Relaxed structures from a DFT study of Ti(N(CH3)2)3Cp adsorbed on Al-terminated Al3Ti(110)

They can include metastable forms and reference structures, such as a clean host or a free molecule. Learned potentials proposed many of the starting structures, and made any amorphous part.

A slab (Al88C11H23N3Ti25, net moment 0.3 μB), relaxed in rev-vdW-DF2 with the first 64 atoms held:
150
Lattice="13.8447 0 0 -3.1364 13.4847 0 0 0 27.5" pbc="T T F"
Al 2.4 0.843 6
Al 9.322 0.843 6
Al 0.277 2.528 6
Al 7.2 2.528 6
Al 5.077 4.214 6
Al 11.999 4.214 6
Al 2.954 5.9 6
Al 9.877 5.9 6
Al 0.832 7.585 6
Al 7.754 7.585 6
Al -1.291 9.271 6
Al 5.631 9.271 6
Al 3.509 10.956 6
Al 10.431 10.956 6
Al 1.386 12.642 6
Al 8.309 12.642 6
Al 0 0 7.355
Ti 6.922 0 7.355
Al 4.8 1.686 7.355
Ti 11.722 1.686 7.355
Ti 2.677 3.371 7.355
Al 9.599 3.371 7.355
Al 0.554 5.057 7.355
Ti 7.477 5.057 7.355
Ti -1.568 6.742 7.355
Al 5.354 6.742 7.355
Ti 3.232 8.428 7.355
Al 10.154 8.428 7.355
Al 1.109 10.114 7.355
Ti 8.031 10.114 7.355
Ti -1.014 11.799 7.355
Al 5.909 11.799 7.355
Al 2.4 0.843 8.71
Al 9.322 0.843 8.71
Al 0.277 2.528 8.71
Al 7.2 2.528 8.71
Al 5.077 4.214 8.71
Al 11.999 4.214 8.71
Al 2.954 5.9 8.71
Al 9.877 5.9 8.71
Al 0.832 7.585 8.71
Al 7.754 7.585 8.71
Al -1.291 9.271 8.71
Al 5.631 9.271 8.71
Al 3.509 10.956 8.71
Al 10.431 10.956 8.71
Al 1.386 12.642 8.71
Al 8.309 12.642 8.71
Ti 0 0 10.066
Al 6.922 0 10.066
Ti 4.8 1.686 10.066
Al 11.722 1.686 10.066
Al 2.677 3.371 10.066
Ti 9.599 3.371 10.066
Ti 0.554 5.057 10.066
Al 7.477 5.057 10.066
Al -1.568 6.742 10.066
Ti 5.354 6.742 10.066
Al 3.232 8.428 10.066
Ti 10.154 8.428 10.066
Ti 1.109 10.114 10.066
Al 8.031 10.114 10.066
Al -1.014 11.799 10.066
Ti 5.909 11.799 10.066
Al 9.322 0.843 11.415
Al 0.278 2.533 11.369
Al 7.194 2.522 11.412
Al 5.073 4.209 11.382
Al 11.998 4.216 11.414
Al 2.954 5.9 11.414
Al 9.876 5.899 11.413
Al 0.831 7.589 11.415
Al 7.755 7.584 11.412
Al -1.292 9.275 11.417
Al 5.635 9.272 11.414
Al 3.513 10.956 11.355
Al 10.434 10.957 11.401
Al 8.314 12.643 11.416
Al 2.394 0.841 11.464
Al 1.385 12.634 11.463
Ti 11.722 1.689 12.777
Ti 2.666 3.369 12.778
Ti 7.474 5.051 12.777
Ti -1.569 6.746 12.781
Ti 3.234 8.426 12.771
Ti 8.035 10.111 12.777
Ti -1.006 11.808 12.782
Ti 3.784 13.472 12.773
Al 5.928 11.81 12.95
Al 0.024 0.013 12.969
Al 9.598 3.37 12.96
Al 0.56 5.078 12.951
Al 5.361 6.75 12.956
Al 10.149 8.417 12.956
Al 1.114 10.137 12.971
Al 4.737 1.607 13.092
Al 3.545 10.937 13.937
Al 7.192 2.512 14.04
Al 0.269 2.564 13.964
Al 5.079 4.213 13.985
Al 10.425 10.942 14.025
Al 9.322 0.843 14.063
Al 11.992 4.224 14.057
Al 2.956 5.899 14.056
Al 9.871 5.896 14.061
Al 0.83 7.589 14.062
Al 7.756 7.578 14.061
Al -1.293 9.278 14.054
Al 5.646 9.264 14.059
Al 8.314 12.641 14.062
Al 2.35 0.832 14.333
Al 1.372 12.608 14.333
H -2.916 13.086 15.931
H 1.696 10.246 16.065
H 3.433 3.082 16.302
H -1.5 12.085 16.281
H 3.471 13.362 16.298
H 0.148 1.836 16.419
H 3.598 11.591 16.356
N 1.597 12.349 16.438
N 1.947 0.7 16.533
H 4.992 3.875 16.539
H 0.094 10.833 16.555
C -2.048 12.979 16.608
C 1.172 10.958 16.73
H 1.6 2.806 16.762
C 3.041 12.463 16.758
C 1.115 1.845 16.963
C 4.263 3.184 17.012
H 6.861 2.671 17.109
N 4.905 1.909 17.292
Ti 3.756 0.39 17.553
H -2.444 12.816 17.624
H 1.403 10.672 17.769
H 3.222 12.473 17.848
C 6.227 2.148 17.852
H 3.906 3.689 17.936
H 0.871 1.793 18.038
H 6.733 1.216 18.126
H 6.172 2.797 18.75
H -0.689 11.438 19.037
C -0.22 12.382 19.304
H 1.189 0.302 19.4
C 2.258 0.135 19.483
H 1.943 11.841 19.498
C 1.164 12.597 19.531
C 3.225 1.117 19.808
C 4.489 0.478 19.851
H 3.034 2.174 19.983
H 5.436 0.955 20.081

A slab (Al88C11H23N3Ti25), relaxed in rev-vdW-DF2 with the first 64 atoms held:
150
Lattice="13.8447 0 0 -3.1364 13.4847 0 0 0 27.5" pbc="T T F"
Al 2.4 0.843 6
Al 9.322 0.843 6
Al 0.277 2.528 6
Al 7.2 2.528 6
Al 5.077 4.214 6
Al 11.999 4.214 6
Al 2.954 5.9 6
Al 9.877 5.9 6
Al 0.832 7.585 6
Al 7.754 7.585 6
Al -1.291 9.271 6
Al 5.631 9.271 6
Al 3.509 10.956 6
Al 10.431 10.956 6
Al 1.386 12.642 6
Al 8.309 12.642 6
Al 0 0 7.355
Ti 6.922 0 7.355
Al 4.8 1.686 7.355
Ti 11.722 1.686 7.355
Ti 2.677 3.371 7.355
Al 9.599 3.371 7.355
Al 0.554 5.057 7.355
Ti 7.477 5.057 7.355
Ti -1.568 6.742 7.355
Al 5.354 6.742 7.355
Ti 3.232 8.428 7.355
Al 10.154 8.428 7.355
Al 1.109 10.114 7.355
Ti 8.031 10.114 7.355
Ti -1.014 11.799 7.355
Al 5.909 11.799 7.355
Al 2.4 0.843 8.71
Al 9.322 0.843 8.71
Al 0.277 2.528 8.71
Al 7.2 2.528 8.71
Al 5.077 4.214 8.71
Al 11.999 4.214 8.71
Al 2.954 5.9 8.71
Al 9.877 5.9 8.71
Al 0.832 7.585 8.71
Al 7.754 7.585 8.71
Al -1.291 9.271 8.71
Al 5.631 9.271 8.71
Al 3.509 10.956 8.71
Al 10.431 10.956 8.71
Al 1.386 12.642 8.71
Al 8.309 12.642 8.71
Ti 0 0 10.066
Al 6.922 0 10.066
Ti 4.8 1.686 10.066
Al 11.722 1.686 10.066
Al 2.677 3.371 10.066
Ti 9.599 3.371 10.066
Ti 0.554 5.057 10.066
Al 7.477 5.057 10.066
Al -1.568 6.742 10.066
Ti 5.354 6.742 10.066
Al 3.232 8.428 10.066
Ti 10.154 8.428 10.066
Ti 1.109 10.114 10.066
Al 8.031 10.114 10.066
Al -1.014 11.799 10.066
Ti 5.909 11.799 10.066
Al 2.4 0.841 11.412
Al 9.322 0.847 11.416
Al 0.279 2.529 11.414
Al 7.199 2.531 11.413
Al 5.076 4.213 11.405
Al 12.002 4.217 11.368
Al 2.954 5.899 11.418
Al 0.832 7.587 11.417
Al 7.75 7.58 11.401
Al -1.293 9.266 11.41
Al 5.631 9.272 11.398
Al 3.51 10.957 11.416
Al 10.431 10.954 11.406
Al 1.387 12.641 11.414
Al 8.309 12.642 11.416
Al 9.874 5.898 11.486
Ti 6.924 0.001 12.783
Ti 11.722 1.686 12.776
Ti 2.676 3.366 12.779
Ti 7.468 5.063 12.785
Ti -1.567 6.733 12.782
Ti 3.233 8.43 12.78
Ti 8.032 10.111 12.78
Ti -1.013 11.797 12.779
Al 0.002 0.002 12.956
Al 4.794 1.675 12.957
Al 9.607 3.411 12.991
Al 0.57 5.066 12.953
Al 5.342 6.737 12.955
Al 10.138 8.386 13.01
Al 1.115 10.115 12.956
Al 5.913 11.807 12.957
Al 7.195 2.527 14.049
Al 5.064 4.201 14.035
Al 12.027 4.211 13.961
Al 7.73 7.562 14.032
Al -1.278 9.272 14.041
Al 5.63 9.279 14.022
Al 10.439 10.961 14.04
Al 2.399 0.836 14.061
Al 9.322 0.846 14.061
Al 0.283 2.524 14.057
Al 2.954 5.898 14.069
Al 0.832 7.585 14.064
Al 3.509 10.958 14.063
Al 1.386 12.639 14.063
Al 8.312 12.643 14.065
Al 9.86 5.909 14.403
H 10.586 8.684 16.056
H 10.407 3.569 16.228
H 6.287 5.302 16.207
H 8.692 3.995 16.318
H 8.072 9.541 16.336
H 12.066 5.035 16.364
H 5.264 7.551 16.364
N 10.024 5.664 16.482
H 11.855 6.782 16.541
C 9.681 4.235 16.733
C 11.45 5.814 16.861
C 10.055 8.786 17.003
C 8.724 9.237 17.153
C 6.546 5.508 17.265
C 5.821 7.777 17.294
H 6.114 8.832 17.267
N 6.965 6.897 17.433
H 7.338 4.803 17.557
H 9.694 4.004 17.812
H 5.659 5.286 17.889
H 11.603 5.681 17.946
Ti 8.822 6.932 17.853
H 5.114 7.629 18.136
C 10.563 8.478 18.294
H 11.561 8.107 18.514
C 8.398 9.18 18.534
H 7.441 9.435 18.981
C 9.54 8.725 19.24
N 8.884 5.889 19.49
H 6.79 5.686 19.758
H 10.979 6.099 19.767
C 7.73 5.493 20.284
C 10.089 5.722 20.285
H 9.608 8.573 20.314
H 7.775 4.415 20.537
H 10.265 4.652 20.51
H 7.704 6.049 21.243
H 10.011 6.25 21.257

A slab (Al88C11H23N3Ti25, net moment 0.2 μB), relaxed in rev-vdW-DF2 with the first 64 atoms held:
150
Lattice="13.8447 0 0 -3.1364 13.4847 0 0 0 27.5" pbc="T T F"
Al 2.4 0.843 6
Al 9.322 0.843 6
Al 0.277 2.528 6
Al 7.2 2.528 6
Al 5.077 4.214 6
Al 11.999 4.214 6
Al 2.954 5.9 6
Al 9.877 5.9 6
Al 0.832 7.585 6
Al 7.754 7.585 6
Al -1.291 9.271 6
Al 5.631 9.271 6
Al 3.509 10.956 6
Al 10.431 10.956 6
Al 1.386 12.642 6
Al 8.309 12.642 6
Al 0 0 7.355
Ti 6.922 0 7.355
Al 4.8 1.686 7.355
Ti 11.722 1.686 7.355
Ti 2.677 3.371 7.355
Al 9.599 3.371 7.355
Al 0.554 5.057 7.355
Ti 7.477 5.057 7.355
Ti -1.568 6.742 7.355
Al 5.354 6.742 7.355
Ti 3.232 8.428 7.355
Al 10.154 8.428 7.355
Al 1.109 10.114 7.355
Ti 8.031 10.114 7.355
Ti -1.014 11.799 7.355
Al 5.909 11.799 7.355
Al 2.4 0.843 8.71
Al 9.322 0.843 8.71
Al 0.277 2.528 8.71
Al 7.2 2.528 8.71
Al 5.077 4.214 8.71
Al 11.999 4.214 8.71
Al 2.954 5.9 8.71
Al 9.877 5.9 8.71
Al 0.832 7.585 8.71
Al 7.754 7.585 8.71
Al -1.291 9.271 8.71
Al 5.631 9.271 8.71
Al 3.509 10.956 8.71
Al 10.431 10.956 8.71
Al 1.386 12.642 8.71
Al 8.309 12.642 8.71
Ti 0 0 10.066
Al 6.922 0 10.066
Ti 4.8 1.686 10.066
Al 11.722 1.686 10.066
Al 2.677 3.371 10.066
Ti 9.599 3.371 10.066
Ti 0.554 5.057 10.066
Al 7.477 5.057 10.066
Al -1.568 6.742 10.066
Ti 5.354 6.742 10.066
Al 3.232 8.428 10.066
Ti 10.154 8.428 10.066
Ti 1.109 10.114 10.066
Al 8.031 10.114 10.066
Al -1.014 11.799 10.066
Ti 5.909 11.799 10.066
Al 2.399 0.838 11.413
Al 9.319 0.842 11.414
Al 0.278 2.525 11.415
Al 7.199 2.53 11.412
Al 5.078 4.216 11.413
Al 11.999 4.213 11.412
Al 2.956 5.898 11.414
Al 9.88 5.905 11.395
Al 0.832 7.58 11.372
Al 7.76 7.592 11.417
Al 5.632 9.271 11.414
Al 3.504 10.955 11.413
Al 1.382 12.639 11.387
Al 8.306 12.642 11.356
Al -1.283 9.273 11.462
Al 10.434 10.963 11.464
Ti 6.918 0.003 12.774
Ti 11.718 1.69 12.769
Ti 2.677 3.369 12.781
Ti 7.478 5.062 12.777
Ti -1.557 6.742 12.765
Ti 3.234 8.427 12.779
Ti 8.033 10.13 12.777
Ti -1.018 11.786 12.797
Al 5.887 11.79 12.947
Al 4.806 1.701 12.958
Al 9.592 3.367 12.953
Al 0.55 5.038 12.954
Al 5.358 6.746 12.96
Al 10.22 8.51 13.047
Al 1.089 10.1 13.007
Al 10.699 13.461 12.968
Al 8.268 12.661 13.938
Al 2.398 0.835 14.045
Al 9.866 5.895 14.01
Al 0.849 7.558 13.97
Al 1.388 12.655 13.996
Al 9.306 0.85 14.058
Al 0.275 2.523 14.063
Al 7.198 2.535 14.061
Al 5.082 4.219 14.063
Al 11.993 4.213 14.055
Al 2.963 5.891 14.058
Al 7.766 7.598 14.053
Al 5.636 9.27 14.061
Al 3.512 10.959 14.053
Al -1.252 9.268 14.326
Al 10.465 11.013 14.331
H 11.572 7.008 15.886
H 8.108 11.053 16.168
H 9.227 13.13 16.238
H -2.84 13.208 16.213
H 10.413 8.295 16.253
H 0.772 10.581 16.331
H -0.011 7.203 16.373
N 10.218 11.239 16.446
N -1.38 8.823 16.549
H 1.322 12.253 16.478
C 11.358 7.84 16.584
H 8.903 9.57 16.708
C 10.15 12.701 16.681
C 8.906 10.662 16.827
H 0.734 8.733 16.903
H 2.955 0.467 17.002
C -0.164 8.109 16.991
C 0.75 11.453 16.997
N -0.605 11.906 17.265
H 11.221 7.405 17.588
Ti -1.94 10.558 17.556
H 10.118 12.943 17.76
C -0.569 13.264 17.781
H 8.64 10.915 17.866
H 1.309 11.227 17.93
H -0.25 7.769 18.036
H 1.573 0.134 18.076
H 0.109 13.347 18.656
H 9.641 9.032 19.117
H -1.752 7.979 19.406
C 10.549 9.581 19.352
C -2.004 9.031 19.495
C 10.654 10.982 19.569
H 9.834 11.695 19.554
C -1.096 10.078 19.785
C -1.837 11.284 19.848
H -0.022 9.976 19.927
H -1.434 12.269 20.064

A slab (Al88C11H23N3Ti25), relaxed in rev-vdW-DF2 with the first 64 atoms held:
150
Lattice="13.8447 0 0 -3.1364 13.4847 0 0 0 27.5" pbc="T T F"
Al 2.4 0.843 6
Al 9.322 0.843 6
Al 0.277 2.528 6
Al 7.2 2.528 6
Al 5.077 4.214 6
Al 11.999 4.214 6
Al 2.954 5.9 6
Al 9.877 5.9 6
Al 0.832 7.585 6
Al 7.754 7.585 6
Al -1.291 9.271 6
Al 5.631 9.271 6
Al 3.509 10.956 6
Al 10.431 10.956 6
Al 1.386 12.642 6
Al 8.309 12.642 6
Al 0 0 7.355
Ti 6.922 0 7.355
Al 4.8 1.686 7.355
Ti 11.722 1.686 7.355
Ti 2.677 3.371 7.355
Al 9.599 3.371 7.355
Al 0.554 5.057 7.355
Ti 7.477 5.057 7.355
Ti -1.568 6.742 7.355
Al 5.354 6.742 7.355
Ti 3.232 8.428 7.355
Al 10.154 8.428 7.355
Al 1.109 10.114 7.355
Ti 8.031 10.114 7.355
Ti -1.014 11.799 7.355
Al 5.909 11.799 7.355
Al 2.4 0.843 8.71
Al 9.322 0.843 8.71
Al 0.277 2.528 8.71
Al 7.2 2.528 8.71
Al 5.077 4.214 8.71
Al 11.999 4.214 8.71
Al 2.954 5.9 8.71
Al 9.877 5.9 8.71
Al 0.832 7.585 8.71
Al 7.754 7.585 8.71
Al -1.291 9.271 8.71
Al 5.631 9.271 8.71
Al 3.509 10.956 8.71
Al 10.431 10.956 8.71
Al 1.386 12.642 8.71
Al 8.309 12.642 8.71
Ti 0 0 10.066
Al 6.922 0 10.066
Ti 4.8 1.686 10.066
Al 11.722 1.686 10.066
Al 2.677 3.371 10.066
Ti 9.599 3.371 10.066
Ti 0.554 5.057 10.066
Al 7.477 5.057 10.066
Al -1.568 6.742 10.066
Ti 5.354 6.742 10.066
Al 3.232 8.428 10.066
Ti 10.154 8.428 10.066
Ti 1.109 10.114 10.066
Al 8.031 10.114 10.066
Al -1.014 11.799 10.066
Ti 5.909 11.799 10.066
Al 2.399 0.843 11.418
Al 0.278 2.531 11.403
Al 7.198 2.525 11.369
Al 5.075 4.212 11.414
Al 11.998 4.211 11.41
Al 2.954 5.901 11.412
Al 9.877 5.897 11.416
Al 0.832 7.587 11.413
Al 7.753 7.584 11.413
Al -1.291 9.27 11.415
Al 5.632 9.275 11.4
Al 3.51 10.961 11.416
Al 10.433 10.954 11.399
Al 1.386 12.641 11.416
Al 8.313 12.646 11.402
Al 9.324 0.843 11.485
Ti 6.923 0.01 12.782
Ti 11.733 1.679 12.782
Ti 2.679 3.375 12.778
Ti 7.478 5.055 12.774
Ti -1.569 6.742 12.782
Ti 3.232 8.429 12.78
Ti 8.031 10.114 12.777
Ti -1.012 11.799 12.782
Al 0.011 0.008 12.96
Al 4.785 1.676 12.953
Al 9.593 3.332 12.993
Al 0.563 5.068 12.956
Al 5.35 6.734 12.952
Al 10.151 8.424 12.96
Al 1.107 10.114 12.959
Al 5.926 11.842 13.02
Al 0.295 2.54 14.034
Al 7.174 2.529 13.964
Al 12.008 4.221 14.042
Al 5.621 9.256 14.024
Al 10.443 10.954 14.023
Al 8.33 12.644 14.036
Al 2.402 0.844 14.07
Al 5.072 4.216 14.059
Al 2.955 5.903 14.061
Al 9.877 5.896 14.062
Al 0.834 7.589 14.062
Al 7.75 7.577 14.059
Al -1.289 9.268 14.062
Al 3.506 10.958 14.054
Al 1.388 12.64 14.062
Al 9.365 0.848 14.405
H 6.286 10.749 16.091
H 12.159 2.049 16.158
H 8.382 3.008 16.244
H 7.037 1.235 16.348
H 8.622 10.034 16.342
H 10.145 2.939 16.435
H 10.22 13.161 16.376
N 9.166 1.03 16.494
H 4.456 13.055 16.469
C 7.787 0.585 16.84
C 9.204 2.488 16.776
C 12.301 1.503 17.089
C 12.933 0.246 17.203
C 6.402 11.053 17.151
C 8.745 10.619 17.273
H 9.753 11.05 17.273
N 7.721 11.64 17.371
H 5.595 11.76 17.392
H 6.257 10.156 17.784
Ti 7.474 13.47 17.827
H 7.614 0.62 17.929
H 9.062 2.704 17.85
H 8.663 9.911 18.123
C 11.879 1.902 18.386
H 11.36 2.826 18.631
C 9.745 13.338 18.568
H 10.124 12.41 18.988
C 12.244 0.885 19.3
N 6.421 13.285 19.444
H 9.287 1.893 19.662
H 6.666 11.201 19.716
C 9.145 0.957 20.219
C 6.302 12.084 20.252
H 12.053 0.882 20.37
H 8.071 0.891 20.482
H 5.249 11.906 20.547
H 9.711 1.037 21.17
H 6.888 12.179 21.19
